Relaxed surfaces of RuFe (P63/mmc)

Miller indices refer to the conventional cell with roughly a = 2.7 Å, c = 8.3 Å. A slab's termination, or an adsorbate's site, needn't be the most stable one. Unless it was free, the lattice is the bulk crystal's, which may come from another functional.

A (0001) slab (16 Fe and 16 Ru atoms), relaxed in r2SCAN with the first 16 atoms held:
32
Lattice="4.6119 0 0 0 5.3921 0 0 0 28.9562" pbc="T T F"
Fe 3.085 0.021 11.363
Fe 0.779 1.327 11.363
Fe 3.085 2.717 11.363
Fe 0.779 4.023 11.363
Ru 2.306 1.38 13.44
Ru 0 2.664 13.44
Ru 2.306 4.076 13.44
Ru 0 5.36 13.44
Fe 1.527 0.021 15.516
Fe 3.833 1.327 15.516
Fe 1.527 2.717 15.516
Fe 3.833 4.023 15.516
Ru 2.306 1.38 17.593
Ru 0 2.664 17.593
Ru 2.306 4.076 17.593
Ru 0 5.36 17.593
Fe 1.583 0.033 7.269
Fe 3.889 1.315 7.269
Fe 1.583 2.729 7.269
Fe 3.889 4.011 7.269
Ru 2.32 1.371 9.287
Ru 0.014 2.673 9.287
Ru 2.32 4.067 9.287
Ru 0.014 5.369 9.287
Fe 0.808 1.367 19.682
Fe 3.114 2.677 19.682
Fe 0.808 4.063 19.682
Fe 3.114 5.373 19.682
Ru 0.014 0.004 21.64
Ru 2.32 1.344 21.64
Ru 0.014 2.7 21.64
Ru 2.32 4.04 21.64

A (10-10) slab (24 Fe and 24 Ru atoms), relaxed in r2SCAN:
48
Lattice="5.3921 0 0 0 8.3064 0 0 0 27.5078" pbc="T T F"
Fe 2.68 6.23 7.405
Fe 5.376 6.23 7.405
Ru 1.302 4.162 8.066
Ru 3.998 4.162 8.066
Ru 1.302 8.297 8.066
Ru 3.998 8.297 8.066
Fe 2.64 2.077 8.621
Fe 5.336 2.077 8.621
Fe 1.235 6.23 9.59
Fe 3.931 6.23 9.59
Ru 2.604 0.042 10.249
Ru 5.3 0.042 10.249
Ru 2.604 4.111 10.249
Ru 5.3 4.111 10.249
Fe 1.19 2.077 11.095
Fe 3.886 2.077 11.095
Fe 0.037 6.23 11.815
Fe 2.734 6.23 11.815
Ru 1.357 4.174 12.613
Ru 4.053 4.174 12.613
Ru 1.357 8.285 12.613
Ru 4.053 8.285 12.613
Fe 2.657 2.077 13.314
Fe 5.353 2.077 13.314
Fe 1.387 6.23 14.194
Fe 4.084 6.23 14.194
Ru 2.687 0.021 14.895
Ru 5.383 0.021 14.895
Ru 2.687 4.132 14.895
Ru 5.383 4.132 14.895
Fe 1.311 2.077 15.693
Fe 4.007 2.077 15.693
Fe 0.158 6.23 16.413
Fe 2.854 6.23 16.413
Ru 1.44 4.196 17.259
Ru 4.136 4.196 17.259
Ru 1.44 8.264 17.259
Ru 4.136 8.264 17.259
Fe 0.113 2.077 17.917
Fe 2.809 2.077 17.917
Fe 1.404 6.23 18.887
Fe 4.1 6.23 18.887
Ru 0.046 0.009 19.442
Ru 2.742 0.009 19.442
Ru 0.046 4.144 19.442
Ru 2.742 4.144 19.442
Fe 1.364 2.077 20.103
Fe 4.06 2.077 20.103

A (10-11) slab (40 Fe and 40 Ru atoms), relaxed in r2SCAN:
80
Lattice="5.3921 0 0 0 17.241 0 0 0 25.5296" pbc="T T F"
Ru 2.672 0.051 7.338
Ru 5.368 0.051 7.338
Fe 0.065 14.78 8.007
Fe 2.761 14.78 8.007
Fe 1.302 6.198 8.277
Fe 3.999 6.198 8.277
Fe 1.341 1.829 8.428
Fe 4.037 1.829 8.428
Ru 2.667 4.022 8.397
Ru 5.363 4.022 8.397
Ru 1.433 12.668 8.433
Ru 4.129 12.668 8.433
Fe 0.226 10.424 8.626
Fe 2.923 10.424 8.626
Ru 1.359 16.498 9.334
Ru 4.055 16.498 9.334
Ru 2.649 8.018 9.455
Ru 5.345 8.018 9.455
Fe 0.072 5.575 10.393
Fe 2.768 5.575 10.393
Fe 1.367 14.221 10.406
Fe 4.063 14.221 10.406
Ru 1.384 3.349 10.494
Ru 4.08 3.349 10.494
Ru 0.007 12.015 10.569
Ru 2.703 12.015 10.569
Fe 0.11 1.135 10.662
Fe 2.806 1.135 10.662
Fe 1.382 9.827 10.707
Fe 4.078 9.827 10.707
Ru 1.354 7.416 11.624
Ru 4.05 7.416 11.624
Ru 2.68 16.004 11.68
Ru 5.376 16.004 11.68
Fe 1.329 4.969 12.589
Fe 4.025 4.969 12.589
Ru 2.669 2.79 12.738
Ru 5.365 2.79 12.738
Fe 2.691 13.554 12.706
Fe 5.387 13.554 12.706
Fe 1.353 0.603 12.824
Fe 4.049 0.603 12.824
Ru 1.375 11.367 12.791
Ru 4.071 11.367 12.791
Fe 0.019 9.188 12.941
Fe 2.715 9.188 12.941
Ru 1.364 15.394 13.85
Ru 4.06 15.394 13.85
Ru 2.69 6.741 13.906
Ru 5.386 6.741 13.906
Fe 2.662 4.33 14.823
Fe 5.358 4.33 14.823
Fe 1.238 13.022 14.868
Fe 3.934 13.022 14.868
Ru 1.341 2.142 14.961
Ru 4.037 2.142 14.961
Ru 2.66 10.808 15.035
Ru 5.356 10.808 15.035
Fe 1.276 8.582 15.137
Fe 3.972 8.582 15.137
Fe 2.677 17.176 15.123
Fe 5.373 17.176 15.123
Ru 1.396 6.138 16.075
Ru 4.092 6.138 16.075
Ru 2.685 14.9 16.196
Ru 5.381 14.9 16.196
Fe 1.122 3.732 16.904
Fe 3.818 3.732 16.904
Ru 2.611 1.489 17.096
Ru 5.307 1.489 17.096
Ru 1.377 10.135 17.132
Ru 4.073 10.135 17.132
Fe 0.007 12.328 17.101
Fe 2.703 12.328 17.101
Fe 0.046 7.959 17.253
Fe 2.742 7.959 17.253
Fe 1.283 16.618 17.522
Fe 3.979 16.618 17.522
Ru 1.372 14.106 18.192
Ru 4.068 14.106 18.192

A (10-12) slab (24 Fe and 24 Ru atoms), relaxed in r2SCAN:
48
Lattice="5.3921 0 0 0 9.5008 0 0 0 25.1541" pbc="T T F"
Fe 0.247 2.583 7.308
Fe 2.943 2.583 7.308
Ru 2.641 0.057 7.609
Ru 5.337 0.057 7.609
Ru 1.433 4.785 7.641
Ru 4.129 4.785 7.641
Fe 0.07 6.948 7.79
Fe 2.766 6.948 7.79
Fe 1.4 1.48 9.178
Fe 4.096 1.48 9.178
Ru 1.334 8.344 9.444
Ru 4.03 8.344 9.444
Ru 0.002 3.661 9.559
Ru 2.698 3.661 9.559
Fe 1.37 5.828 9.933
Fe 4.066 5.828 9.933
Fe 0.088 0.293 11.208
Fe 2.784 0.293 11.208
Ru 1.385 2.476 11.571
Ru 4.081 2.476 11.571
Ru 2.673 7.258 11.583
Ru 5.369 7.258 11.583
Fe 0.011 4.646 11.983
Fe 2.707 4.646 11.983
Fe 1.337 8.759 13.171
Fe 4.033 8.759 13.171
Ru 2.659 1.428 13.583
Ru 5.356 1.428 13.583
Ru 1.371 6.147 13.571
Ru 4.067 6.147 13.571
Fe 1.26 3.611 13.946
Fe 3.957 3.611 13.946
Fe 2.674 7.577 15.221
Fe 5.37 7.577 15.221
Ru 1.346 0.244 15.595
Ru 4.042 0.244 15.595
Ru 0.014 5.061 15.711
Ru 2.71 5.061 15.711
Fe 2.644 2.424 15.977
Fe 5.34 2.424 15.977
Fe 1.279 6.457 17.365
Fe 3.975 6.457 17.365
Ru 1.403 3.847 17.545
Ru 4.099 3.847 17.545
Ru 2.611 8.62 17.513
Ru 5.307 8.62 17.513
Fe 1.102 1.321 17.847
Fe 3.798 1.321 17.847
